Relaxed point defects in Ge4TeSe3 (Pmn21)

Each is one defect in a periodic cell, named by the atoms that it adds and removes. Nearby atoms may have rearranged, and its site needn't be the most stable one. Unless it was free, the lattice is the bulk crystal's, which may come from another functional.

P in place of one Se atom (Ge32PSe23Te8, charge -1), relaxed in r2SCAN+rVV10:
64
Lattice="0 0 -11.6452 11.4305 0 -5.8226 0 -11.6346 -5.8226" pbc="T T T"
Ge 11.393 -7.278 -20.728
Ge 8.489 -9.985 -20.587
Te 11.398 -10.181 -20.238
Ge 5.884 -10.199 -17.658
Ge 8.674 -7.443 -17.676
Se 2.766 -10.062 -17.305
Se 8.488 -10.012 -17.331
Te 5.613 -7.198 -17.343
Se 11.359 -7.195 -17.295
Se 8.493 -4.202 -17.343
Se 11.366 -1.314 -17.325
Ge 8.485 -9.977 -14.752
Ge 2.889 -4.193 -14.753
Ge 8.5 -4.193 -14.77
Ge 11.393 -1.422 -14.784
Ge 2.888 -9.962 -14.738
Ge 11.385 -7.253 -14.725
Ge 5.725 -7.073 -14.604
Ge 5.706 -1.252 -14.61
Se 5.725 -10.25 -14.392
Te 11.404 -10.167 -14.422
Se 2.881 -7.371 -14.405
Se 8.583 -7.371 -14.395
Se 5.727 -4.435 -14.398
Te 11.401 -4.35 -14.393
Se 8.547 -1.57 -14.415
Ge 5.915 -10.193 -11.821
Ge 2.836 -7.463 -11.833
Ge 8.887 -7.44 -11.806
Ge 5.896 -4.423 -11.824
Ge 2.809 -1.671 -11.847
Ge 8.695 -1.652 -11.844
Ge 0.173 -10.394 -11.635
Ge 0.146 -4.64 -11.635
Se 2.776 -10.05 -11.48
Se 8.531 -10.014 -11.509
P 11.399 -7.26 -11.521
Te 5.653 -7.211 -11.515
Se 2.752 -4.24 -11.488
Se 8.504 -4.217 -11.512
Te 5.647 -1.391 -11.524
Se 11.378 -1.342 -11.493
Ge 2.89 -9.989 -8.912
Ge 2.88 -4.18 -8.92
Ge 8.49 -4.186 -8.929
Ge 11.411 -1.45 -8.942
Ge 5.701 -7.077 -8.776
Ge 5.708 -1.253 -8.779
Se 5.714 -10.253 -8.579
Se 2.819 -7.395 -8.577
Se 8.524 -7.366 -8.62
Se 5.72 -4.437 -8.58
Te 11.405 -4.38 -8.615
Se 2.859 -1.581 -8.576
Se 8.552 -1.566 -8.595
Ge 2.678 -7.496 -6.013
Ge 5.87 -4.415 -6.004
Ge 2.813 -1.705 -6.009
Ge 8.696 -1.633 -6.021
Ge 0.18 -10.301 -5.837
Ge 0.14 -4.829 -5.804
Se 2.754 -4.278 -5.664
Te 5.649 -1.385 -5.705
Se 2.862 -1.589 -2.761

Si in place of one Se atom (Ge32Se23SiTe8, charge -2), loosely relaxed in r2SCAN+rVV10:
64
Lattice="0 0 -11.6452 11.4305 0 -5.8226 0 -11.6346 -5.8226" pbc="T T T"
Ge 8.489 -10.009 -20.556
Te 11.414 -10.191 -20.283
Ge 5.504 -10.242 -17.697
Ge 8.662 -7.532 -17.638
Si 2.88 -10.211 -17.42
Te 5.636 -7.22 -17.352
Se 8.501 -10.026 -17.338
Se 11.388 -7.2 -17.31
Se 8.489 -4.199 -17.334
Se 11.41 -1.4 -17.31
Ge 2.898 -10.042 -14.894
Ge 8.467 -10.009 -14.806
Ge 0.022 -7.281 -14.755
Ge 8.482 -4.195 -14.763
Ge 2.893 -4.127 -14.69
Ge 5.672 -7.101 -14.617
Ge 5.68 -1.241 -14.609
Se 5.709 -10.241 -14.392
Te 11.382 -10.181 -14.406
Se 2.838 -7.392 -14.446
Se 8.534 -7.402 -14.405
Se 5.721 -4.44 -14.403
Te 11.41 -4.382 -14.404
Se 8.529 -1.583 -14.419
Ge 2.802 -7.533 -11.852
Ge 8.687 -1.607 -11.851
Ge 5.841 -10.194 -11.806
Ge 8.676 -7.495 -11.829
Ge 5.861 -4.404 -11.834
Ge 2.851 -1.352 -11.847
Ge 0.19 -10.363 -11.646
Ge 0.274 -4.589 -11.62
Se 2.766 -10.069 -11.46
Se 8.451 -10.026 -11.496
Te 5.65 -7.21 -11.522
Se 11.403 -7.206 -11.483
Se 2.786 -4.238 -11.476
Se 8.485 -4.181 -11.515
Te 5.675 -1.393 -11.514
Se 11.378 -1.358 -11.486
Ge 2.881 -4.175 -8.951
Ge 0.009 -1.456 -8.955
Ge 0.002 -7.294 -8.948
Ge 8.48 -4.192 -8.945
Ge 11.41 -1.419 -8.944
Ge 2.883 -9.951 -8.753
Ge 5.685 -7.093 -8.782
Ge 5.704 -1.229 -8.773
Se 5.651 -10.25 -8.608
Se 2.853 -7.373 -8.58
Se 8.539 -7.41 -8.577
Se 5.722 -4.447 -8.571
Te 11.42 -4.35 -8.58
Se 2.844 -1.564 -8.594
Se 8.543 -1.58 -8.583
Ge 2.821 -7.728 -6
Ge 5.875 -4.407 -6.001
Ge 2.815 -1.632 -6.011
Ge 8.694 -1.64 -6.009
Ge 0.423 -10.428 -5.827
Ge 0.222 -4.624 -5.801
Te 5.66 -1.397 -5.695
Se 2.785 -4.212 -5.617
Se 2.848 -1.481 -2.765

Si in place of one Se atom (Ge32Se23SiTe8), loosely relaxed in r2SCAN+rVV10:
64
Lattice="0 0 -11.6452 11.4305 0 -5.8226 0 -11.6346 -5.8226" pbc="T T T"
Ge 11.409 -7.259 -20.74
Ge 8.466 -9.955 -20.589
Ge 8.679 -7.454 -17.672
Ge 5.891 -10.204 -17.649
Se 2.79 -10.069 -17.292
Se 8.5 -10.029 -17.326
Te 5.68 -7.194 -17.327
Se 11.4 -7.199 -17.266
Se 8.489 -4.223 -17.328
Se 11.351 -1.362 -17.294
Ge 8.469 -10.017 -14.76
Ge 11.37 -1.424 -14.774
Ge 2.874 -9.99 -14.739
Ge 11.426 -7.292 -14.667
Ge 2.83 -4.181 -14.745
Ge 8.474 -4.156 -14.738
Ge 5.724 -7.039 -14.591
Ge 5.682 -1.245 -14.619
Se 5.748 -10.245 -14.386
Te 11.401 -10.206 -14.411
Te 0.001 -10.122 -14.399
Se 2.734 -7.384 -14.408
Se 8.571 -7.395 -14.41
Se 5.715 -4.438 -14.41
Te 11.422 -4.361 -14.406
Se 8.549 -1.551 -14.418
Ge 8.926 -7.474 -11.871
Ge 5.92 -10.197 -11.829
Ge 2.809 -7.474 -11.828
Ge 5.887 -4.413 -11.836
Ge 2.789 -1.68 -11.84
Ge 8.686 -1.646 -11.846
Ge 0.187 -10.386 -11.623
Ge 0.181 -4.634 -11.633
Se 2.787 -10.055 -11.469
Se 8.545 -9.998 -11.518
Te 5.674 -7.201 -11.507
Se 2.781 -4.25 -11.481
Se 8.481 -4.208 -11.526
Te 5.642 -1.377 -11.519
Se 11.388 -1.334 -11.492
Ge 8.449 -4.19 -8.952
Ge 11.428 -1.471 -8.952
Ge 2.883 -9.975 -8.907
Ge 2.894 -4.16 -8.913
Ge 5.712 -7.079 -8.774
Ge 5.72 -1.246 -8.758
Se 5.709 -10.23 -8.58
Se 2.853 -7.382 -8.564
Se 8.528 -7.358 -8.59
Se 5.734 -4.421 -8.553
Te 11.395 -4.396 -8.597
Se 2.842 -1.582 -8.579
Se 8.545 -1.579 -8.568
Ge 2.698 -7.504 -6.022
Ge 5.881 -4.393 -5.98
Ge 2.799 -1.702 -6.022
Ge 8.703 -1.641 -5.993
Ge 0.182 -10.174 -5.839
Si 0.014 -7.333 -5.777
Ge 0.155 -4.846 -5.847
Se 2.679 -4.302 -5.669
Te 5.642 -1.384 -5.698
Se 2.837 -1.561 -2.761

Sb in place of one Te atom (Ge32SbSe24Te7, charge -1), loosely relaxed in r2SCAN+rVV10:
64
Lattice="0 0 -11.6452 11.4305 0 -5.8226 0 -11.6346 -5.8226" pbc="T T T"
Ge 8.582 -9.991 -20.583
Ge 11.4 -7.359 -20.573
Sb 11.38 -10.164 -20.276
Ge 5.879 -10.214 -17.661
Ge 8.68 -7.464 -17.673
Se 8.491 -10.016 -17.357
Te 5.647 -7.206 -17.35
Se 2.769 -10.061 -17.331
Se 11.369 -7.181 -17.325
Se 8.5 -4.196 -17.343
Se 11.374 -1.382 -17.332
Ge 2.791 -9.978 -14.763
Ge 8.505 -10.01 -14.762
Ge 11.395 -7.275 -14.764
Ge 8.497 -4.174 -14.761
Ge 11.4 -1.354 -14.784
Ge 2.888 -4.181 -14.736
Ge 5.694 -7.087 -14.602
Ge 5.706 -1.234 -14.592
Se 5.736 -10.247 -14.393
Te 11.396 -10.166 -14.403
Se 2.855 -7.379 -14.401
Se 8.541 -7.393 -14.413
Se 5.721 -4.44 -14.396
Te 11.408 -4.368 -14.417
Se 8.54 -1.559 -14.418
Ge 5.894 -10.205 -11.833
Ge 2.821 -7.493 -11.841
Ge 8.68 -7.476 -11.836
Ge 5.892 -4.398 -11.832
Ge 2.828 -1.662 -11.849
Ge 8.693 -1.641 -11.845
Ge 0.158 -10.398 -11.718
Ge 0.179 -4.602 -11.659
Se 2.768 -10.045 -11.48
Se 8.512 -10.029 -11.528
Te 5.649 -7.205 -11.526
Se 11.373 -7.204 -11.491
Se 2.776 -4.234 -11.487
Se 8.503 -4.205 -11.515
Te 5.653 -1.388 -11.519
Se 11.365 -1.36 -11.48
Ge 2.879 -9.996 -8.896
Ge 2.892 -4.164 -8.914
Ge 8.495 -4.185 -8.934
Ge 11.401 -1.429 -8.919
Ge 5.723 -7.095 -8.782
Ge 5.714 -1.24 -8.774
Se 5.706 -10.246 -8.565
Se 2.861 -7.387 -8.575
Se 8.554 -7.373 -8.592
Se 5.725 -4.445 -8.575
Te 11.408 -4.351 -8.594
Se 2.856 -1.565 -8.584
Se 8.55 -1.569 -8.592
Ge 2.816 -7.493 -6.009
Ge 5.893 -4.394 -6.009
Ge 2.818 -1.666 -6.018
Ge 8.683 -1.633 -6.025
Ge 0.191 -10.45 -5.806
Ge 0.173 -4.617 -5.822
Se 2.773 -4.242 -5.661
Te 5.65 -1.384 -5.699
Se 2.86 -1.586 -2.758

Li in place of one Ge atom (Ge31LiSe24Te8, charge -1), loosely relaxed in r2SCAN+rVV10:
64
Lattice="0 0 -11.6452 11.4305 0 -5.8226 0 -11.6346 -5.8226" pbc="T T T"
Ge 8.474 -10.003 -20.584
Ge 11.4 -7.267 -20.59
Te 11.401 -10.178 -20.321
Ge 8.69 -7.479 -17.659
Ge 5.839 -10.21 -17.622
Se 2.791 -10.032 -17.302
Se 8.509 -10.029 -17.338
Te 5.668 -7.216 -17.342
Se 11.393 -7.222 -17.307
Se 8.505 -4.218 -17.337
Se 11.356 -1.469 -17.309
Ge 2.888 -10 -14.767
Ge 8.52 -10.002 -14.756
Ge 11.408 -7.303 -14.752
Ge 8.483 -4.178 -14.76
Ge 11.404 -1.454 -14.802
Ge 2.883 -4.167 -14.737
Ge 5.697 -7.077 -14.595
Ge 5.708 -1.247 -14.604
Se 5.736 -10.252 -14.432
Te 11.413 -10.186 -14.379
Se 2.863 -7.39 -14.408
Se 8.553 -7.386 -14.428
Se 5.717 -4.436 -14.392
Te 11.408 -4.38 -14.433
Se 8.54 -1.572 -14.419
Ge 5.894 -10.203 -11.86
Ge 2.81 -7.508 -11.837
Ge 8.67 -7.471 -11.848
Ge 5.894 -4.398 -11.824
Ge 2.771 -1.653 -11.834
Ge 8.681 -1.631 -11.843
Ge 0.133 -10.373 -11.609
Ge 0.176 -4.586 -11.611
Se 2.773 -10.058 -11.488
Se 8.525 -10.015 -11.526
Te 5.653 -7.205 -11.519
Se 11.374 -7.187 -11.496
Se 2.773 -4.239 -11.481
Se 8.503 -4.2 -11.514
Te 5.635 -1.395 -11.528
Se 11.357 -1.357 -11.486
Ge 2.855 -9.995 -8.909
Ge 2.899 -4.174 -8.912
Ge 8.498 -4.184 -8.939
Ge 11.393 -1.406 -8.934
Ge 5.703 -7.084 -8.771
Ge 5.719 -1.25 -8.788
Se 5.733 -10.247 -8.564
Se 2.859 -7.405 -8.573
Se 8.539 -7.387 -8.59
Se 5.723 -4.436 -8.573
Te 11.404 -4.379 -8.588
Se 2.872 -1.589 -8.586
Se 8.561 -1.587 -8.579
Ge 2.825 -7.52 -5.997
Ge 5.88 -4.385 -6.006
Ge 8.739 -1.651 -5.999
Ge 2.822 -1.638 -6.018
Li 0.197 -10.504 -5.775
Ge 0.184 -4.593 -5.824
Se 2.781 -4.213 -5.657
Te 5.649 -1.385 -5.701
Se 2.849 -1.576 -2.755

Sn in place of one Te atom (Ge32Se24SnTe7, charge -2), relaxed in r2SCAN+rVV10:
64
Lattice="0 0 -11.6452 11.4305 0 -5.8226 0 -11.6346 -5.8226" pbc="T T T"
Ge 8.655 -9.985 -20.584
Ge 11.413 -7.436 -20.574
Sn 11.401 -10.183 -20.293
Ge 5.875 -10.209 -17.665
Ge 8.682 -7.474 -17.675
Se 8.495 -10.021 -17.364
Se 11.373 -1.401 -17.354
Se 2.775 -10.061 -17.349
Te 5.639 -7.202 -17.342
Se 11.36 -7.185 -17.339
Se 8.502 -4.195 -17.345
Ge 2.739 -9.964 -14.777
Ge 8.506 -10.014 -14.753
Ge 11.392 -7.26 -14.76
Ge 8.514 -4.179 -14.76
Ge 11.383 -1.307 -14.804
Ge 2.873 -4.183 -14.736
Ge 5.686 -7.11 -14.599
Ge 5.711 -1.22 -14.581
Se 5.757 -10.249 -14.376
Te 11.394 -10.154 -14.414
Se 2.864 -7.363 -14.398
Se 8.552 -7.389 -14.415
Se 5.718 -4.458 -14.392
Te 11.406 -4.365 -14.411
Se 8.535 -1.559 -14.412
Ge 0.15 -10.382 -11.76
Ge 5.902 -10.209 -11.832
Ge 2.821 -7.5 -11.832
Ge 8.704 -7.488 -11.847
Ge 5.891 -4.398 -11.828
Ge 2.835 -1.662 -11.844
Ge 8.707 -1.632 -11.837
Ge 0.174 -4.602 -11.669
Se 2.761 -10.038 -11.476
Se 8.517 -10.028 -11.542
Te 5.659 -7.207 -11.524
Se 11.379 -7.208 -11.502
Se 2.771 -4.233 -11.481
Se 8.504 -4.206 -11.52
Te 5.658 -1.387 -11.509
Se 11.359 -1.354 -11.477
Ge 2.866 -9.99 -8.886
Ge 2.87 -4.156 -8.909
Ge 8.507 -4.194 -8.934
Ge 11.396 -1.432 -8.903
Ge 5.741 -7.122 -8.775
Ge 5.705 -1.222 -8.76
Se 5.679 -10.255 -8.552
Se 2.851 -7.378 -8.573
Se 8.548 -7.352 -8.6
Se 5.729 -4.458 -8.574
Te 11.408 -4.338 -8.598
Se 2.85 -1.555 -8.575
Se 8.54 -1.565 -8.588
Ge 2.807 -7.497 -6.019
Ge 5.895 -4.397 -6.009
Ge 2.806 -1.652 -6.014
Ge 8.683 -1.628 -6.023
Ge 0.196 -10.467 -5.781
Ge 0.169 -4.617 -5.822
Se 2.77 -4.235 -5.663
Te 5.639 -1.387 -5.69
Se 2.859 -1.578 -2.753

Sn in place of one Te atom (Ge32Se24SnTe7), loosely relaxed in r2SCAN+rVV10:
64
Lattice="0 0 -11.6452 11.4305 0 -5.8226 0 -11.6346 -5.8226" pbc="T T T"
Ge 8.575 -9.948 -20.579
Sn 11.414 -10.189 -20.317
Ge 5.869 -10.225 -17.667
Ge 8.661 -7.469 -17.675
Se 2.777 -10.056 -17.316
Se 8.476 -10.029 -17.337
Te 5.645 -7.207 -17.335
Se 11.371 -7.179 -17.321
Se 8.49 -4.218 -17.322
Se 11.366 -1.384 -17.314
Ge 8.451 -10.046 -14.757
Ge 2.794 -9.905 -14.713
Ge 0.013 -7.371 -14.74
Ge 2.858 -4.164 -14.732
Ge 8.477 -4.189 -14.74
Ge 11.331 -1.37 -14.736
Ge 5.73 -7.047 -14.564
Ge 5.707 -1.234 -14.593
Se 5.789 -10.246 -14.364
Te 11.417 -10.191 -14.414
Se 8.541 -7.412 -14.363
Se 2.827 -7.349 -14.398
Se 5.716 -4.429 -14.384
Te 11.398 -4.387 -14.404
Se 8.537 -1.552 -14.405
Ge 0.189 -10.435 -11.773
Ge 5.9 -10.207 -11.803
Ge 2.779 -7.476 -11.82
Ge 8.651 -7.441 -11.794
Ge 5.892 -4.396 -11.823
Ge 2.806 -1.658 -11.823
Ge 8.662 -1.599 -11.831
Ge 0.183 -4.595 -11.649
Se 2.682 -10.075 -11.475
Se 8.505 -10.018 -11.499
Te 5.615 -7.213 -11.503
Se 11.358 -7.213 -11.471
Se 2.766 -4.239 -11.479
Se 8.505 -4.168 -11.508
Te 5.641 -1.385 -11.506
Se 11.396 -1.291 -11.471
Ge 2.879 -9.989 -8.892
Ge 0.011 -7.241 -8.947
Ge 8.475 -4.176 -8.932
Ge 2.872 -4.143 -8.906
Ge 11.419 -1.451 -8.911
Ge 5.719 -7.071 -8.758
Ge 5.706 -1.244 -8.746
Se 5.709 -10.245 -8.583
Se 2.846 -7.385 -8.57
Se 8.519 -7.342 -8.582
Te 11.392 -4.344 -8.591
Se 2.846 -1.558 -8.567
Se 8.548 -1.557 -8.567
Se 5.708 -4.411 -8.548
Ge 2.823 -7.507 -6.017
Ge 5.88 -4.392 -5.983
Ge 2.843 -1.671 -6.016
Ge 8.678 -1.659 -6.008
Ge 0.177 -10.438 -5.825
Ge 0.16 -4.613 -5.789
Te 5.665 -1.385 -5.689
Se 2.756 -4.248 -5.649
Se 2.816 -1.539 -2.748

Sn in place of one Te atom (Ge32Se24SnTe7, charge +2), relaxed in r2SCAN+rVV10:
64
Lattice="0 0 -11.6452 11.4305 0 -5.8226 0 -11.6346 -5.8226" pbc="T T T"
Ge 8.457 -9.947 -20.605
Sn 11.362 -10.182 -20.277
Ge 5.904 -10.233 -17.652
Ge 8.624 -7.452 -17.634
Se 8.497 -4.202 -17.352
Se 2.72 -10.091 -17.324
Se 8.471 -10.036 -17.297
Te 5.631 -7.224 -17.319
Se 11.378 -7.194 -17.283
Se 11.39 -1.369 -17.346
Ge 0.262 -7.375 -14.752
Ge 2.866 -4.155 -14.76
Ge 8.469 -4.143 -14.778
Ge 11.316 -1.404 -14.788
Ge 8.351 -10 -14.712
Ge 2.753 -9.877 -14.724
Ge 5.75 -1.255 -14.612
Te 11.385 -10.179 -14.519
Ge 5.88 -7.001 -14.549
Se 5.7 -10.243 -14.388
Se 8.485 -7.358 -14.355
Se 2.798 -7.332 -14.412
Se 5.748 -4.391 -14.389
Te 11.414 -4.283 -14.411
Se 8.559 -1.519 -14.423
Ge 5.901 -10.225 -11.812
Ge 2.804 -7.491 -11.789
Ge 8.655 -7.436 -11.788
Ge 5.903 -4.4 -11.819
Ge 2.857 -1.702 -11.833
Ge 8.673 -1.64 -11.834
Ge 0.253 -10.538 -11.632
Ge 0.186 -4.626 -11.621
Se 2.753 -10.115 -11.49
Se 8.498 -10.03 -11.513
Se 11.401 -7.251 -11.47
Te 5.628 -7.219 -11.495
Se 2.766 -4.284 -11.492
Se 8.5 -4.202 -11.528
Te 5.67 -1.389 -11.539
Ge 8.458 -4.161 -8.95
Ge 2.896 -9.985 -8.898
Ge 0.108 -7.247 -8.896
Ge 2.867 -4.142 -8.92
Ge 5.714 -1.232 -8.772
Ge 5.84 -7.016 -8.713
Se 5.764 -10.243 -8.601
Se 2.723 -7.392 -8.616
Se 8.419 -7.345 -8.558
Se 5.75 -4.398 -8.563
Te 11.394 -4.399 -8.604
Se 2.832 -1.565 -8.604
Se 8.526 -1.535 -8.601
Ge 2.839 -1.703 -6.062
Ge 8.65 -1.635 -6.055
Ge 2.791 -7.505 -6.04
Ge 5.906 -4.404 -5.997
Ge 0.195 -10.474 -5.842
Ge 0.188 -4.647 -5.778
Se 2.758 -4.277 -5.68
Se 0.007 -1.403 -5.654
Te 5.67 -1.39 -5.718
Ge 0.067 -1.564 -3.077
Se 2.82 -1.55 -2.77

Sn in place of one Te atom (Ge32Se24SnTe7, charge -1, atomic moments summing to 0.6 μB), relaxed in r2SCAN+rVV10:
64
Lattice="0 0 -11.6452 11.4305 0 -5.8226 0 -11.6346 -5.8226" pbc="T T T"
Ge 8.625 -9.961 -20.592
Sn 11.41 -10.177 -20.318
Ge 5.874 -10.209 -17.68
Ge 8.674 -7.467 -17.688
Se 8.488 -10.021 -17.364
Se 2.778 -10.053 -17.346
Te 5.648 -7.198 -17.347
Se 11.369 -7.178 -17.342
Se 8.503 -4.2 -17.345
Se 11.377 -1.385 -17.345
Ge 8.475 -10.027 -14.77
Ge 2.769 -9.929 -14.759
Ge 0 -7.395 -14.757
Ge 11.422 -7.245 -14.779
Ge 8.5 -4.178 -14.761
Ge 11.367 -1.33 -14.78
Ge 2.87 -4.166 -14.746
Ge 5.713 -7.072 -14.592
Ge 5.715 -1.223 -14.6
Se 5.777 -10.243 -14.379
Te 11.409 -10.167 -14.43
Se 8.553 -7.399 -14.397
Se 2.853 -7.35 -14.409
Se 5.721 -4.439 -14.399
Te 11.407 -4.37 -14.422
Se 8.542 -1.554 -14.417
Ge 0.174 -10.4 -11.777
Ge 5.908 -10.206 -11.828
Ge 2.804 -7.484 -11.838
Ge 8.681 -7.459 -11.831
Ge 5.896 -4.39 -11.837
Ge 2.827 -1.655 -11.845
Ge 8.689 -1.612 -11.843
Ge 0.184 -4.594 -11.671
Se 2.725 -10.051 -11.486
Se 8.517 -10.017 -11.529
Te 5.641 -7.205 -11.524
Se 11.375 -7.203 -11.495
Se 2.774 -4.231 -11.491
Se 8.509 -4.182 -11.525
Te 5.656 -1.378 -11.52
Se 11.382 -1.311 -11.485
Ge 2.882 -9.987 -8.9
Ge 8.495 -4.179 -8.944
Ge 2.875 -4.148 -8.918
Ge 11.413 -1.439 -8.918
Ge 5.732 -7.09 -8.777
Ge 5.71 -1.228 -8.764
Se 5.697 -10.246 -8.582
Se 2.854 -7.377 -8.583
Se 8.539 -7.34 -8.602
Se 5.724 -4.431 -8.571
Te 11.405 -4.338 -8.605
Se 2.851 -1.554 -8.584
Se 8.549 -1.557 -8.589
Ge 2.822 -7.495 -6.03
Ge 5.894 -4.389 -6.007
Ge 2.83 -1.653 -6.026
Ge 8.687 -1.639 -6.026
Ge 0.191 -10.445 -5.821
Ge 0.171 -4.61 -5.818
Se 2.768 -4.233 -5.669
Te 5.657 -1.381 -5.702
Se 2.847 -1.554 -2.762

Sn in place of one Te atom (Ge32Se24SnTe7, charge +1, atomic moments summing to 0.7 μB), relaxed in r2SCAN+rVV10:
64
Lattice="0 0 -11.6452 11.4305 0 -5.8226 0 -11.6346 -5.8226" pbc="T T T"
Ge 8.501 -9.961 -20.595
Sn 11.363 -10.175 -20.271
Ge 5.863 -10.217 -17.653
Ge 8.634 -7.462 -17.648
Se 2.729 -10.067 -17.332
Se 8.455 -10.032 -17.316
Te 5.649 -7.205 -17.318
Se 11.385 -7.195 -17.292
Se 8.499 -4.206 -17.325
Se 11.363 -1.378 -17.32
Ge 0.198 -7.387 -14.758
Ge 11.291 -1.384 -14.767
Ge 8.37 -10.028 -14.735
Ge 2.754 -9.916 -14.731
Ge 2.871 -4.16 -14.741
Ge 8.484 -4.163 -14.74
Ge 5.701 -1.224 -14.596
Ge 5.865 -7.034 -14.527
Se 5.704 -10.243 -14.387
Te 11.381 -10.189 -14.43
Se 2.788 -7.364 -14.423
Se 8.479 -7.366 -14.37
Se 5.768 -4.403 -14.374
Se 8.557 -1.532 -14.415
Ge 5.869 -10.21 -11.815
Ge 2.788 -7.495 -11.814
Ge 8.643 -7.434 -11.787
Ge 5.897 -4.378 -11.815
Ge 2.826 -1.669 -11.823
Ge 8.672 -1.604 -11.829
Ge 0.174 -10.43 -11.691
Ge 0.191 -4.609 -11.641
Se 2.693 -10.082 -11.489
Se 8.475 -10.016 -11.51
Te 5.627 -7.204 -11.499
Se 11.402 -7.209 -11.489
Se 2.774 -4.234 -11.491
Se 8.499 -4.165 -11.516
Te 5.645 -1.372 -11.522
Se 11.401 -1.319 -11.477
Ge 2.865 -10.002 -8.894
Ge 0.099 -7.244 -8.909
Ge 8.47 -4.153 -8.936
Ge 2.896 -4.144 -8.917
Ge 11.429 -1.499 -8.927
Ge 5.679 -1.245 -8.752
Ge 5.844 -7.04 -8.714
Se 5.719 -10.228 -8.594
Se 2.755 -7.404 -8.595
Se 8.465 -7.345 -8.575
Te 11.407 -4.394 -8.591
Te 0.008 -4.316 -8.59
Se 2.865 -1.555 -8.575
Se 8.557 -1.545 -8.577
Se 5.766 -4.392 -8.534
Ge 2.801 -7.501 -6.015
Ge 5.904 -4.394 -5.974
Ge 2.839 -1.678 -6.021
Ge 8.666 -1.649 -6.017
Ge 0.159 -10.434 -5.802
Ge 0.185 -4.612 -5.792
Se 2.759 -4.251 -5.663
Te 5.663 -1.376 -5.696
Se 2.819 -1.546 -2.756
